Relaxed surfaces of V3N8Re4Mo2 (P-6m2)

Miller indices refer to the conventional cell with roughly a = 2.8 Å, c = 24.3 Å. A slab's termination, or an adsorbate's site, needn't be the most stable one. Unless it was free, the lattice is the bulk crystal's, which may come from another functional.

A (0001) slab with Mo2N8Re4V2 beyond the crystal's formula (Mo4N16Re8V5), relaxed in r2SCAN:
33
Lattice="2.8212 0 0 -1.4106 2.4432 0 0 0 60.7245" pbc="T T F"
N 0 1.629 7.49
Re 0 0 8.61
Re 0 1.629 10.767
N 0 0 12.221
V 0 1.629 13.491
N 0 0 14.814
Mo 0 1.629 16.209
N 0 0 17.496
N 0 0 18.866
Mo 0 1.629 20.151
N 0 0 21.556
V 0 1.629 22.868
N 0 0 24.141
Re 0 1.629 25.581
Re 0 0 27.644
N 0 1.629 29.075
V 0 0 30.362
N 0 1.629 31.649
Re 0 0 33.081
Re 0 1.629 35.143
N 0 0 36.584
V 0 1.629 37.856
N 0 0 39.169
Mo 0 1.629 40.574
N 0 0 41.859
N 0 0 43.229
Mo 0 1.629 44.515
N 0 0 45.911
V 0 1.629 47.234
N 0 0 48.503
Re 0 1.629 49.958
Re 0 0 52.115
N 0 1.629 53.234

A (0001) slab with N4Re4V beyond the crystal's formula (Mo2N12Re8V4), relaxed in r2SCAN:
26
Lattice="2.8212 0 0 -1.4106 2.4432 0 0 0 51.3826" pbc="T T F"
N 0 0 7.495
Re 0 1.629 8.616
Re 0 0 10.776
N 0 1.629 12.225
V 0 0 13.507
N 0 1.629 14.803
Re 0 0 16.225
Re 0 1.629 18.291
N 0 0 19.732
V 0 1.629 21.004
N 0 0 22.318
Mo 0 1.629 23.722
N 0 0 25.006
N 0 0 26.376
Mo 0 1.629 27.661
N 0 0 29.065
V 0 1.629 30.378
N 0 0 31.65
Re 0 1.629 33.092
Re 0 0 35.158
N 0 1.629 36.58
V 0 0 37.875
N 0 1.629 39.157
Re 0 0 40.606
Re 0 1.629 42.766
N 0 0 43.888

A (0001) slab with Mo2N6Re4V beyond the crystal's formula (Mo8N30Re16V10), relaxed in r2SCAN:
64
Lattice="2.8212 0 0 0 4.8865 0 0 0 60.7245" pbc="T T F"
N 1.411 3.967 7.608
Re 0 0.018 8.653
Re 1.411 2.397 8.732
Re 0 1.628 10.793
Re 1.411 4.071 10.76
N 0 0.007 12.182
N 1.411 2.452 12.254
V 0 1.634 13.503
V 1.411 4.07 13.489
N 1.411 2.446 14.815
N 0 4.884 14.802
Mo 0 1.629 16.215
Mo 1.411 4.074 16.21
N 0 0.002 17.497
N 1.411 2.445 17.498
N 0 0.001 18.867
N 1.411 2.445 18.868
Mo 0 1.63 20.152
Mo 1.411 4.073 20.152
N 0 0.001 21.557
N 1.411 2.444 21.557
V 0 1.63 22.869
V 1.411 4.073 22.869
N 0 0.001 24.141
N 1.411 2.444 24.141
Re 0 1.63 25.582
Re 1.411 4.073 25.582
Re 0 0.001 27.644
Re 1.411 2.444 27.644
N 0 1.629 29.075
N 1.411 4.073 29.075
V 0 0.001 30.362
V 1.411 2.444 30.362
N 0 1.629 31.65
N 1.411 4.073 31.65
Re 0 0.001 33.08
Re 1.411 2.444 33.08
Re 0 1.63 35.143
Re 1.411 4.073 35.143
N 0 0.001 36.583
N 1.411 2.444 36.583
V 0 1.63 37.856
V 1.411 4.073 37.855
N 0 0.001 39.168
N 1.411 2.444 39.168
Mo 0 1.63 40.573
Mo 1.411 4.073 40.573
N 0 0.001 41.857
N 1.411 2.445 41.857
N 0 0.002 43.228
N 1.411 2.445 43.227
Mo 0 1.629 44.51
Mo 1.411 4.074 44.515
N 1.411 2.446 45.91
N 0 4.884 45.923
V 0 1.634 47.221
V 1.411 4.07 47.235
N 0 0.007 48.543
N 1.411 2.452 48.471
Re 0 1.628 49.932
Re 1.411 4.071 49.964
Re 1.411 2.397 51.993
Re 0 0.018 52.072
N 1.411 3.967 53.117
